Relaxed surfaces of KTl3Zn2B4O10 (P-1)

Miller indices refer to the conventional cell with roughly a = 6.5 Å, b = 15.9 Å, c = 7.4 Å, alpha = 115.5°, beta = 114.7°, gamma = 70.8°. A slab's termination, or an adsorbate's site, needn't be the most stable one. Unless it was free, the lattice is the bulk crystal's, which may come from another functional.

A (010) slab (8 B, 2 K, 20 O, 6 Tl and 4 Zn atoms), relaxed in r2SCAN:
40
Lattice="6.4311 0 0 -3.0408 6.7374 0 0 0 27.3298" pbc="T T F"
Tl 2.338 2.686 7.81
Tl 0.693 6.073 7.844
O -1.271 4.489 8.374
B -2.301 5.295 8.74
O -2.057 6.685 8.736
O 2.884 4.829 9.083
O 4.079 1.519 9.377
Zn -1.046 2.998 9.548
O 0.693 2.147 9.577
B 0.599 0.796 9.781
B 3.674 1.012 10.58
O 0.57 6.393 10.794
Zn 2.314 5.518 10.857
O 0.203 0.271 10.981
O -1.566 3.633 11.363
O 3.249 1.877 11.599
B 3.594 3.25 11.682
O 2.646 4.115 12.149
K 0.614 2.446 12.434
Tl -1.126 5.852 12.518
Tl 4.516 0.886 14.811
K 2.776 4.291 14.896
O 0.744 2.623 15.18
B -0.204 3.488 15.648
O 0.141 4.861 15.731
O 4.956 3.105 15.967
O 3.187 6.467 16.349
O 2.821 0.344 16.536
Zn 1.077 1.22 16.473
B -0.284 5.725 16.749
B 2.791 5.941 17.549
Zn 4.437 3.739 17.782
O 2.697 4.59 17.753
O -0.688 5.218 17.953
O 0.506 1.909 18.246
O 5.448 0.052 18.594
B 5.691 1.443 18.59
O 4.661 2.249 18.956
Tl 2.697 0.664 19.486
Tl 1.052 4.051 19.52

A (12-1) slab (16 B, 4 K, 40 O, 12 Tl and 8 Zn atoms), relaxed in r2SCAN:
80
Lattice="7.5423 0 0 -0.2412 14.8991 0 0 0 25.56" pbc="T T F"
Tl 3.568 8.327 7.84
O 3.315 5.887 8.038
Tl 4.492 3.862 8.232
O 6.682 5.089 8.229
B 2.05 5.841 8.485
O 6.654 13.144 8.601
Zn 7.05 6.911 8.75
O 1.381 7.037 8.743
K 7.069 0.875 8.833
O 1.428 4.612 8.77
Tl 0.218 11.092 8.787
B 0.05 4.385 8.968
O 2.45 12.32 8.953
B 5.4 13.108 9.038
Zn 2.82 14.143 9.333
O 4.689 14.293 9.283
O 5.542 7.896 9.36
O 4.78 11.875 9.371
B 3.423 11.64 9.639
O 7.225 3.475 9.922
O 1.747 0.336 10.157
B 5.377 7.069 10.446
O 3.123 10.764 10.645
O 4.217 4.502 10.877
O 6.476 6.402 10.93
K 2.083 2.961 10.973
O 4.111 6.911 10.999
Zn 6.145 4.452 11.214
B 1.242 14.343 11.17
B 3.565 5.635 11.251
Tl 1.371 7.869 11.263
O 0.015 11.742 11.498
Tl 5.447 10.101 11.586
O -0.085 14.149 11.57
Tl 4.835 0.076 11.826
O 2.325 5.633 11.838
O 2.266 13.656 11.767
Zn 1.942 11.676 11.862
B 6.915 12.88 11.859
O 5.679 12.864 12.471
O 6.274 3.883 13.089
Tl 7.359 1.772 13.734
B 5.037 3.867 13.701
Zn 2.468 5.071 13.698
O 2.085 11.114 13.722
O 2.144 3.091 13.793
O 4.495 2.598 13.99
Tl 6.506 6.646 13.974
O 4.395 5.005 14.062
Tl 3.039 8.878 14.297
B 0.846 11.112 14.309
Zn 5.807 12.295 14.346
B 3.168 2.404 14.39
O 0.299 9.836 14.562
O 5.477 10.345 14.63
K 2.327 13.786 14.587
O 0.194 12.245 14.683
O 1.287 5.983 14.915
B 6.575 9.678 15.114
O 2.905 1.512 15.403
O 4.728 13.272 15.638
B 0.987 5.107 15.921
Zn 1.59 2.604 16.227
O 7.173 4.872 16.189
O 6.41 8.851 16.2
O 7.264 2.454 16.277
B 6.552 3.639 16.522
O 1.96 4.427 16.607
B 4.36 12.362 16.592
K 5.125 0.973 16.727
Tl 4.192 5.655 16.773
O 3.029 9.71 16.817
Zn 4.902 9.836 16.81
O 2.982 12.135 16.79
O 5.299 3.603 16.959
B 2.36 10.906 17.075
O 5.271 11.658 17.331
Tl -0.082 12.885 17.328
O 1.095 10.859 17.522
Tl 0.843 8.42 17.72

A (100) slab (16 B, 4 K, 40 O, 12 Tl and 8 Zn atoms), relaxed in r2SCAN with the first 38 atoms held:
80
Lattice="7.3918 0 0 0.9273 14.3555 0 0 0 25.7772" pbc="T T F"
O 4.889 12.084 10.5
O 5.037 4.506 10.729
O 1.101 11.775 10.801
B 3.253 2.187 10.869
Zn 0.659 3.022 10.947
B 6.69 9.538 10.992
Zn 4.093 10.337 11.025
O 2.077 1.801 11.446
B 5.328 3.421 11.508
Tl 3.249 6.274 11.523
Tl 6.894 6.229 11.592
B 1.408 10.695 11.581
Tl 6.726 13.488 11.568
O 4.356 2.433 11.724
O 5.536 9.241 11.651
O 7.853 9.68 11.779
K 2.919 13.425 11.776
O 6.54 3.302 12.145
O 2.604 10.586 12.237
O 3.069 4.855 13.54
O 6.526 12.139 13.632
K 2.754 2.016 14.001
O 5.212 5.761 13.998
O 7.53 6.2 14.127
O 1.317 13.008 14.053
Tl 6.34 1.953 14.209
B 4.265 4.746 14.197
Tl 6.172 9.212 14.186
Tl 2.425 9.167 14.254
B 7.737 12.02 14.269
O 3.596 13.64 14.331
Zn 1.581 5.104 14.752
B 6.375 5.903 14.785
Zn 5.015 12.419 14.83
B 2.42 13.254 14.908
O 4.572 3.666 14.976
O 8.028 10.935 15.048
O 0.784 3.357 15.278
Tl 1.958 2.289 7.574
O 5.657 3.711 7.853
O 1.756 10.906 7.957
K 5.498 0.952 8.235
Tl 1.372 8.434 8.301
O 3.921 11.894 8.329
O 2.559 4.863 8.388
B 6.833 3.787 8.496
B 2.997 10.884 8.518
O 7.582 4.969 8.556
O 6.204 12.599 8.571
Tl 5.084 7.978 8.803
Zn 4.194 4.088 8.99
Zn 7.643 11.439 9.038
O 7.42 2.66 9.095
B 5.036 12.181 9.136
B 1.457 4.9 9.169
O 3.363 9.758 9.271
O 3.467 2.255 9.522
O 6.791 9.628 9.626
O 1.5 4.814 10.552
O 4.174 10.627 15.226
O 6.275 5.813 16.151
O 2.207 13.186 16.255
O 2.311 5.683 16.506
B 0.638 3.26 16.641
B 4.216 10.541 16.608
Zn 5.423 4.002 16.74
O 5.645 12.781 16.683
Zn 1.48 11.353 16.788
Tl 0.59 7.463 16.974
O 6.861 2.842 17.206
O 5.483 10.472 17.221
B 2.676 4.557 17.259
B 6.233 11.654 17.281
O 1.753 3.547 17.448
O 3.114 10.578 17.389
K 6.64 0.133 17.542
Tl 4.302 7.007 17.477
O 3.918 4.535 17.82
O 7.408 11.73 17.924
Tl 3.716 13.152 18.204

A (13-1) slab (24 B, 6 K, 60 O, 18 Tl and 12 Zn atoms), relaxed in r2SCAN:
120
Lattice="7.5423 0 0 -3.132 17.6082 0 0 0 30.4346" pbc="T T F"
Tl 0.306 12.772 7.662
O -0.83 14.77 8.097
O 2.505 13.834 8.319
O 4.85 13.321 8.485
B -2.077 14.598 8.522
B 3.509 13.013 8.769
Zn 2.898 15.498 9.141
O -2.785 15.659 9.112
K -0.636 17.164 9.139
O 3.265 11.921 9.547
Tl -0.204 2.425 9.603
O 1.983 3.616 9.931
Tl -1.942 10.926 9.855
O 6.165 4.429 10.016
O 1.587 16.289 10.245
O 4.267 3.01 10.343
B 4.896 4.264 10.422
B 2.886 2.734 10.459
Tl -1.105 6.808 10.51
O 0.014 12.578 10.493
Zn 1.938 12.386 10.846
Zn 2.355 5.2 10.957
O 4.228 5.341 11.004
B 1.284 15.146 10.952
O 2.514 1.592 11.109
B -0.628 13.591 11.128
O -0.063 14.877 11.22
O 2.272 14.305 11.382
O -1.879 13.437 11.678
Tl 4.627 15.628 11.778
K 4.929 0.806 11.927
O 0.868 5.97 11.852
Tl 3.156 9.065 12.197
O 7.052 2.291 12.342
O 1.947 11.197 12.408
Zn 1.431 2.098 12.642
B 0.698 4.857 12.645
O 5.349 10.338 12.621
O 1.786 4.064 12.903
O 0.126 9.741 12.88
B 6.416 3.278 13.022
B 0.707 11.019 12.955
O -0.57 4.568 13.137
B -1.241 9.48 13.1
Zn -1.857 12.205 13.173
O 5.18 3.121 13.599
O 0.059 12.016 13.632
Tl 4.198 5.402 13.657
O 5.994 8.341 13.789
K 2.21 13.54 13.998
O 1.54 0.992 14.263
Tl -0.304 16.436 14.283
O 4.993 0.105 14.572
Tl 0.745 7.402 14.583
O 4.596 12.647 14.718
O 4.169 17.116 14.848
B 0.326 0.791 14.884
O 2.94 8.944 14.85
B 2.795 16.846 15.067
Zn 5.333 1.966 15.153
Zn 4.859 8.766 15.281
B 4.265 11.494 15.367
O -0.291 1.788 15.584
B 2.324 9.942 15.551
O 2.891 11.225 15.587
O 2.464 15.694 15.716
Tl 1.905 3.331 15.851
O 5.199 10.628 15.863
O 1.11 9.74 16.171
Tl -0.178 11.904 16.152
K 4.85 14.801 16.437
O 4.198 2.391 16.646
Tl 5.994 5.33 16.778
O 5.011 7.611 16.835
O -0.541 16.325 16.803
B 3.891 1.253 17.334
O 3.219 6.164 17.297
Zn 1.374 16.135 17.262
B 3.776 7.454 17.413
O 0.863 6.668 17.532
B -1.19 17.322 17.48
O 2.523 0.992 17.555
O 4.842 0.394 17.814
B 1.951 5.876 17.79
Zn 1.218 8.635 17.793
O -2.429 17.144 18.027
O 3.139 8.441 18.093
Tl 7.036 1.668 18.238
K 5.263 9.926 18.508
O 1.782 4.762 18.583
Tl 2.433 12.712 18.657
O 1.397 14.904 18.756
O 4.788 14.035 19.053
O -0.42 13.464 19.215
O 0.135 9.141 19.326
B 0.145 14.75 19.307
O 5.964 5.391 19.431
Zn 0.294 5.532 19.478
B -1.766 13.195 19.482
Zn -2.42 15.955 19.588
Tl 3.754 3.925 19.925
O -0.497 15.763 19.941
B 5.296 6.468 20.013
B -0.236 7.999 19.976
O 5.925 7.723 20.092
O -2.07 12.052 20.19
O 4.027 6.304 20.419
O 0.666 7.116 20.504
Tl 1.459 17.415 20.58
Tl 2.853 8.308 20.832
O 3.795 16.42 20.887
K 0.153 11.177 21.295
O 2.303 12.682 21.322
Zn 4.162 12.843 21.294
B 3.551 15.328 21.666
B 1.594 13.743 21.913
O 2.21 15.02 21.95
O 4.555 14.507 22.116
O 0.347 13.57 22.338
Tl -0.789 15.569 22.773

A (22-1) slab (32 B, 8 K, 80 O, 24 Tl and 16 Zn atoms), relaxed in r2SCAN:
160
Lattice="13.4793 0 0 -4.8319 14.1602 0 0 0 28.8122" pbc="T T F"
Tl 7.628 1.995 7.639
O 9.663 3.138 8.211
Tl -2.005 8.656 8.303
O 8.598 6.173 8.609
O -0.015 10.103 8.565
Zn 10.048 4.997 8.65
O -0.927 13.23 8.75
Zn 0.463 11.964 8.752
K 3.913 1.759 9.042
B 10.04 2.465 9.346
O 11.789 4.896 9.338
O 6.325 3.066 9.412
B 5.68 4.308 9.438
O 4.332 4.389 9.448
O 6.468 5.463 9.439
Tl 1.006 5.683 9.413
Tl 7.751 9.036 9.448
O 2.227 11.913 9.385
B 7.854 5.478 9.518
O -3.082 12.549 9.528
B -1.205 3.62 9.598
O 0.111 3.41 9.748
B 0.419 9.553 9.744
B 9.57 11.445 9.723
B -1.702 12.591 9.686
K 4.731 12.925 9.733
O 11.36 2.553 9.799
B 2.706 10.658 9.774
O 8.218 11.593 9.751
O -3.335 10.182 9.858
O 4.005 10.418 9.911
O 9.136 1.705 10.051
O 1.751 9.657 10.137
O 8.515 4.775 10.523
O -0.467 8.899 10.57
Zn 7.769 2.96 10.778
O -1.096 12 10.777
Tl 0.651 1.388 10.942
Tl 4.566 8.496 11.14
Zn 3.634 4.288 11.218
Zn -1.81 10.196 11.162
O 2.98 2.414 11.514
Tl 10.836 6.23 11.459
Zn 7.495 11.579 11.535
Tl 1.222 13.355 11.453
O 2.154 5.445 11.667
O 6.831 9.714 11.888
O 6.1 12.835 12.005
K 10.801 1.411 12.252
O 6.989 2.642 12.52
O 5.185 4.222 12.464
O -0.036 5.023 12.478
O 3.872 12.232 12.571
B 3.383 1.936 12.725
B 5.659 2.951 12.65
B -0.889 3.937 12.719
O 11.239 4.187 12.668
B 1.359 4.945 12.653
Tl 1.341 8.424 12.655
Tl 7.274 5.824 12.802
O 9.033 11.505 12.762
O -0.402 2.685 12.944
O -2.567 10.026 12.924
B 3.005 11.177 12.901
O 1.653 11.439 12.889
B 5.245 12.264 12.905
O 4.771 1.933 13.035
B 9.561 10.26 12.963
B 7.321 9.235 13.073
K -2.233 12.874 13.141
O 3.487 9.932 13.17
O 8.722 9.183 13.273
O 2.544 1.379 13.646
O 1.867 4.426 13.813
Zn 1.145 2.605 14.149
O 6.542 8.771 14.086
O 5.655 11.789 14.118
Tl 7.591 0.91 14.262
Tl 4.003 5.701 14.304
Zn 10.434 3.971 14.433
Zn 5.036 9.911 14.379
Tl -2.012 8.181 14.508
Tl 7.879 12.973 14.55
O 9.816 2.093 14.694
O 8.928 5.111 14.727
Zn 0.847 11.277 14.663
O 0.124 9.457 14.999
O -0.553 12.503 15.166
O 6.748 4.699 15.539
O 11.984 3.951 15.642
K 4.224 1.009 15.672
B 8.149 4.647 15.739
B 5.91 3.622 15.849
O -2.78 11.95 15.777
B 10.225 1.618 15.908
O 0.338 2.443 15.923
B 12.465 2.705 15.911
O 4.558 3.856 15.888
O 2.393 11.197 15.869
O 6.437 2.378 16.05
Tl 8.197 8.058 16.01
O 4.231 9.696 16.144
B 2.88 9.945 16.093
B -1.392 11.946 16.087
O 11.598 1.651 16.241
Tl 0.65 5.458 16.157
B 0.632 8.937 16.16
B -3.668 10.931 16.162
O 2.027 8.86 16.335
O -3.194 9.661 16.348
O 8.481 11.241 16.292
K 4.67 12.472 16.56
O 9.371 1.048 16.807
O 8.64 4.168 16.924
O -0.163 8.438 17.146
Zn 7.975 2.303 17.277
O -0.989 11.468 17.298
Tl 0.769 0.527 17.359
Tl 4.634 7.652 17.353
Zn -1.643 9.594 17.594
Zn 3.801 3.686 17.65
Tl 10.905 5.386 17.672
Tl 1.34 12.494 17.87
O 3.087 1.882 18.035
Zn 7.701 10.922 18.034
O 2.458 4.984 18.243
O 6.955 9.107 18.289
O 0.241 4.225 18.675
O 6.334 12.177 18.761
O 11.466 3.464 18.901
B -0.715 3.224 19.038
O 5.326 3.7 18.954
O 4.11 11.329 19.014
K 10.74 0.958 19.079
B 3.694 1.291 19.126
O 7.252 2.289 19.061
B 5.9 2.437 19.089
B 1.572 4.33 19.068
O 1.88 10.473 19.065
B 3.196 10.262 19.214
O 5.073 1.333 19.284
B 7.617 8.404 19.294
O -0.236 1.969 19.428
Tl 7.719 4.846 19.364
Tl 0.985 8.199 19.399
O 9.002 8.419 19.373
O -2.341 9.494 19.364
B 9.791 9.575 19.375
O 9.145 10.817 19.4
O 3.682 8.986 19.474
B 5.431 11.417 19.466
K -1.922 12.123 19.77
O 2.918 0.652 20.063
Zn 1.528 1.919 20.06
O 2.006 3.779 20.247
O 6.872 7.709 20.204
Zn 5.423 8.885 20.162
Tl 3.996 5.227 20.509
O 5.808 10.744 20.601
Tl 7.843 11.887 21.174

A (1-11) slab (24 B, 6 K, 60 O, 18 Tl and 12 Zn atoms), relaxed in r2SCAN with the first 52 atoms held:
120
Lattice="11.6236 0 0 -0.5398 14.3753 0 0 0 29.1909" pbc="T T F"
O 3.572 4.959 12.083
Tl 8.451 1.763 12.173
B 7.828 5.687 12.565
O 9.123 6.106 12.554
B 8.688 11.916 12.595
O 2.684 2.812 12.676
B 3.538 3.893 12.938
O 9.542 12.997 12.857
O 3.103 9.702 12.978
B 4.399 10.121 12.968
O 8.654 10.85 13.45
Tl 3.775 14.045 13.36
O 0.447 5.063 13.539
O 5.842 12.526 13.623
O 7.094 5.539 13.71
Tl 4.587 6.838 13.696
Tl 10.757 9.278 13.702
Zn 6.204 3.77 13.811
Zn 10.161 5.144 13.847
K 0.211 2.199 13.874
O 9.376 3.319 13.965
O 4.28 3.88 14.095
B 10.048 13.333 14.137
O 5 10.361 14.223
O -0.31 13.842 14.206
B 5.821 11.466 14.487
B 1.164 5.059 14.704
O 7.296 2.683 14.985
O 1.986 6.164 14.968
B 8.562 3.192 15.054
O 2.706 12.645 15.096
O 9.233 13.206 15.226
Zn 8.448 11.38 15.344
K 6.774 14.326 15.317
Zn 0.781 12.755 15.38
Tl 7.852 7.246 15.489
Tl 2.399 9.687 15.495
O -0.108 10.985 15.48
O 1.144 3.999 15.568
O 9.955 5.675 15.741
O 6.539 11.462 15.652
Tl 3.21 2.48 15.831
B 2.587 6.403 16.223
O 3.882 6.823 16.212
O 9.067 3.528 16.334
B 3.447 12.632 16.253
O 4.301 13.713 16.515
B 9.921 4.609 16.596
O 9.487 10.419 16.637
B 10.782 10.838 16.626
Tl 10.698 0.386 17.018
O 3.414 11.566 17.108
O 1.587 11.376 7.857
Zn 0.166 10.388 8.481
O 10.447 9.146 8.579
K 4.446 0.743 9.048
B 2.35 11.328 8.964
Tl 8.743 11.994 9.141
O 3.276 12.335 9.247
Tl 9.198 5.969 9.68
B 9.734 8.986 9.723
O 5.815 4.31 9.82
O 8.634 8.211 9.847
O 2.207 10.259 9.858
O 11.026 11.648 9.979
Tl 4.039 8.672 10.237
O 2.929 2.52 10.29
Zn 4.152 3.878 10.456
B 3.728 12.655 10.539
O 4.964 13.214 10.633
O 10.142 9.646 10.926
B 6.491 4.306 10.996
B 11.003 10.751 11.002
Tl 1.153 5.4 11.31
O 7.253 5.44 11.303
O 0.887 1.89 11.409
B 2.102 2.384 11.408
O 7.952 11.943 11.434
K 0.259 13.684 11.5
O 2.869 12.547 11.602
Zn 6.042 12.063 11.725
O 5.106 10.287 11.808
Zn 2.034 10.794 11.768
O 6.455 3.259 11.891
Tl 7.604 8.793 12.059
O 0.148 10.86 12.127
O 6.837 5.665 17.064
Tl 11.005 7.732 17.132
O 0.53 13.266 17.3
Zn 4.952 5.731 17.423
O 1.88 6.238 17.383
Zn 0.944 4.462 17.466
O 4.117 3.978 17.589
K 6.727 2.841 17.691
O 6.639 0.26 17.782
O 10.658 4.582 17.757
B 4.883 14.141 17.783
O -0.268 11.085 17.887
Tl 5.833 11.125 17.881
B 7.606 5.774 18.189
B 0.495 12.219 18.195
O 8.467 6.879 18.265
O 2.022 3.311 18.558
B 3.258 3.87 18.652
Zn 2.834 12.647 18.735
O 4.056 14.005 18.9
Tl 2.947 7.853 18.954
O 7.583 4.876 19.212
O 4.779 6.266 19.333
O 9.975 8.314 19.344
O 1.171 12.215 19.371
B 8.875 7.538 19.468
Tl 9.411 10.556 19.511
O 3.71 4.19 19.944
Tl 9.866 4.531 20.05
K 3.079 1.406 20.143
B 4.636 5.197 20.227
O 8.163 7.379 20.612
Zn 6.82 6.137 20.71
O 5.398 5.149 21.334

A (1-11) slab (40 B, 10 K, 100 O, 30 Tl and 20 Zn atoms), relaxed in r2SCAN with the first 52 atoms held:
200
Lattice="11.6236 0 0 -0.5398 14.3753 0 0 0 36.5072" pbc="T T F"
O 9.955 5.675 15.741
Tl 3.21 2.48 15.831
B 2.587 6.403 16.223
O 3.882 6.823 16.212
O 9.067 3.528 16.334
B 3.447 12.632 16.253
O 4.301 13.713 16.515
B 9.921 4.609 16.596
O 9.487 10.419 16.637
B 10.782 10.838 16.626
Tl 10.698 0.386 17.018
O 3.414 11.566 17.108
O 6.83 5.779 17.197
O 0.601 13.242 17.281
O 1.853 6.256 17.369
Tl 10.97 7.554 17.354
Tl 5.517 9.995 17.36
K 6.595 2.916 17.532
Zn 0.964 4.486 17.469
Zn 4.92 5.861 17.505
O 4.136 4.035 17.623
O 10.663 4.597 17.753
B 4.807 14.049 17.795
O 6.612 0.183 17.864
O -0.241 11.078 17.881
B 0.581 12.183 18.145
B 7.547 5.775 18.362
O 2.056 3.4 18.644
O 8.369 6.88 18.626
B 3.321 3.909 18.712
O 9.089 13.361 18.754
O 3.993 13.923 18.884
K 2.074 0.667 18.975
Zn 3.208 12.097 19.002
Zn 7.164 13.472 19.038
Tl 2.612 7.963 19.147
O 6.275 11.702 19.139
O 7.527 4.716 19.226
Tl 8.782 10.404 19.153
O 1.299 12.179 19.31
O 4.715 6.392 19.399
Tl 9.593 3.196 19.489
B 8.97 7.12 19.881
O 10.265 7.539 19.871
B 9.83 13.349 19.911
O 3.827 4.245 19.992
O 11.224 0.054 20.173
B 4.681 5.326 20.254
O 4.246 11.135 20.295
B 5.541 11.554 20.285
Tl 5.458 1.103 20.676
O 9.797 12.283 20.766
O 1.555 11.569 7.901
Zn 0.169 10.517 8.542
O 10.443 9.271 8.598
K 4.558 0.578 8.778
B 2.315 11.479 9.007
Tl 8.758 12.035 9.128
O 3.266 12.454 9.318
Tl 9.241 6.061 9.581
B 9.746 9.069 9.746
O 5.879 4.326 9.795
O 8.644 8.292 9.851
O 2.131 10.402 9.877
O 10.997 11.73 10.059
Tl 3.925 8.741 10.281
O 3.233 2.043 10.484
Zn 4.389 3.498 10.536
B 3.71 12.782 10.616
O 4.947 13.342 10.703
B 6.535 4.342 10.974
O 10.167 9.684 10.965
Tl 0.993 4.796 11.132
B 10.99 10.813 11.068
O 7.42 5.371 11.275
O 0.995 2.13 11.392
O 7.977 12 11.406
B 2.312 2.211 11.504
K 0.232 13.778 11.506
O 5.126 10.4 11.745
Zn 6.073 12.153 11.712
O 2.852 12.67 11.678
Zn 1.998 10.917 11.802
O 6.323 3.327 11.903
O 3.522 4.641 11.945
Tl 7.6 8.853 12.053
O 0.124 10.927 12.2
Tl 8.26 1.797 12.299
B 7.951 5.689 12.55
O 9.225 6.146 12.535
B 8.692 11.992 12.585
O 2.863 2.54 12.819
O 3.121 9.712 12.835
B 4.398 10.206 12.887
O 9.478 13.114 12.879
B 3.566 3.731 12.97
O 8.678 10.919 13.429
Tl 3.875 14.201 13.381
O 0.492 5.003 13.521
Tl 4.321 6.739 13.617
O 5.952 12.553 13.627
O 7.169 5.564 13.665
Tl 10.748 9.258 13.749
Zn 6.207 3.869 13.821
K 0.225 2.166 13.896
Zn 10.219 5.195 13.857
O 9.413 3.343 13.957
O 4.285 3.96 14.124
O 4.958 10.434 14.154
B 10.039 13.372 14.151
O -0.311 13.854 14.199
B 5.848 11.482 14.457
B 1.201 5.036 14.691
O 7.329 2.678 14.912
B 8.593 3.206 15.038
O 1.991 6.159 14.965
O 2.708 12.646 15.098
Zn 8.464 11.384 15.328
O 9.25 13.218 15.261
Tl 2.413 9.749 15.45
Zn 0.786 12.763 15.363
K 6.786 14.291 15.38
Tl 7.83 7.263 15.493
O -0.104 10.992 15.488
O 1.175 3.991 15.574
O 6.545 11.407 15.634
O 1.583 6.551 20.873
O 6.953 13.967 20.933
O 8.232 6.966 21.019
Tl 0.298 10.695 21.014
K 1.342 3.666 21.127
Zn 7.342 5.195 21.145
Tl 5.715 8.209 21.058
O 10.502 4.74 21.247
Zn 11.288 6.574 21.179
O 5.42 5.312 21.409
B 0.075 0.377 21.469
O 6.137 11.799 21.543
O 1.339 0.904 21.595
B 6.927 12.922 21.816
B 2.28 6.476 22.05
O 8.439 4.104 22.309
B 9.713 4.586 22.356
O 3.171 7.524 22.353
O 3.843 13.998 22.383
O 10.878 0.24 22.55
K 8.443 1.417 22.612
Zn 9.533 12.763 22.65
Zn 1.922 14.089 22.687
Tl 9.004 8.7 22.758
O 0.959 12.394 22.843
O 2.176 5.405 22.88
Tl 3.807 11.219 22.89
O 7.636 12.955 22.986
Tl 4.254 3.757 23.127
O 11.073 7.038 23.078
B 4.562 14.227 23.537
O 10.274 4.843 23.628
B 3.73 7.752 23.62
O 5.805 1.042 23.688
O 5.007 8.246 23.672
B 11.059 5.966 23.923
O 10.526 11.812 23.972
B 0.177 12.269 23.957
Tl 0.408 1.786 24.208
O 8.004 7.031 24.308
Tl 0.529 9.105 24.454
O 2.345 0.256 24.604
O 4.606 13.317 24.563
Zn 6.13 7.041 24.705
O 5.276 5.288 24.83
Zn 2.055 5.805 24.795
O 3.002 7.558 24.762
B 6.356 1.372 25.003
K 7.897 4.18 25.001
O 7.673 1.452 25.115
O 0.151 5.958 25.101
O 0.709 12.587 25.232
B 8.762 7.145 25.439
Tl 7.135 13.162 25.376
O 9.585 8.273 25.542
B 1.593 13.616 25.533
O 3.181 4.616 25.804
B 4.418 5.176 25.891
Zn 4.279 0.085 25.971
O 5.435 1.54 26.023
Tl 4.203 9.217 26.226
O 8.754 6.228 26.449
O 5.997 7.556 26.63
O 11.108 9.666 26.656
O 2.249 13.632 26.712
B 10.005 8.889 26.761
Tl 10.51 11.897 26.926
O 4.862 5.504 27.189
Tl 10.994 5.923 27.379
B 5.813 6.479 27.5
K 4.11 3.005 27.729
O 9.308 8.687 27.909
Zn 7.959 7.441 27.966
O 6.573 6.389 28.606

A (110) slab (16 B, 4 K, 40 O, 12 Tl and 8 Zn atoms), relaxed in r2SCAN with the first 34 atoms held:
80
Lattice="7.3918 0 0 3.5729 14.4664 0 0 0 29.0508" pbc="T T F"
O 3.43 2.279 12.121
O 2.783 5.345 12.197
O 5.25 10.121 12.211
Zn 4.226 4.091 12.335
B 1.629 4.811 12.683
Tl 9.371 13.05 12.752
K 5.565 12.909 12.918
B 3.253 1.663 13.327
Tl 5.07 8.016 13.496
Tl 8.817 8.085 13.451
O 2.077 1.08 13.703
Zn 0.659 2.398 13.731
O 1.548 4.163 13.886
O 5.037 3.846 14.122
O 9.171 10.99 14.109
O 4.356 1.549 14.21
B 5.328 2.541 14.405
B 2.991 10.627 14.646
O 3.963 11.619 14.841
O 6.54 2.178 14.942
O 3.282 9.322 14.928
O 6.771 9.005 15.164
Zn 7.661 10.77 15.319
O 6.242 12.089 15.347
Tl 6.894 5.084 15.6
Tl 3.249 5.152 15.555
B 5.066 11.505 15.723
K 2.754 0.26 16.132
Tl 6.34 0.119 16.298
B 6.69 8.357 16.367
Zn 4.093 9.077 16.716
O 3.069 3.047 16.84
O 5.536 7.823 16.853
O 4.889 10.889 16.929
Tl 7.793 10.525 7.681
O 4.644 12.929 8.885
B 5.768 12.224 9.037
O 7.016 12.922 8.983
O 5.87 10.854 9.203
O 9.393 10.56 9.537
Zn 3.099 12.214 9.665
O 9.078 13.539 9.974
B 7.885 12.896 10.08
Tl 1.746 6.626 10.235
K 5.357 1.621 10.32
B 9.319 9.773 10.638
Tl 1.609 1.267 10.685
Zn 6.697 10.448 10.934
O 8.162 9.139 11.034
O 5.71 4.262 11.122
O 7.488 12.264 11.243
O 3.076 9.49 11.417
O 3.706 11.791 11.523
B 6.906 3.948 11.639
B 4.034 10.49 11.698
O 7.306 2.647 11.899
O 7.868 4.974 11.883
O 7.843 8.194 17.168
O 8.405 10.521 17.152
B 4.285 2.678 17.352
B 8.805 9.22 17.411
O 4.613 1.377 17.528
O 5.243 3.679 17.633
O 0.831 0.905 17.808
O 2.609 8.907 17.929
O 7.549 4.03 18.017
Zn 1.622 2.72 18.117
B 6.392 3.395 18.412
Tl 6.71 11.901 18.366
K 2.962 11.547 18.731
Tl 6.573 6.542 18.816
B 0.434 0.273 18.971
O 10.206 14.095 19.077
Zn 5.22 0.955 19.386
O 6.317 2.608 19.514
O 2.449 2.314 19.848
B 2.551 0.944 20.014
O 1.303 0.246 20.068
O 3.675 0.239 20.166
Tl 7.918 2.643 21.37
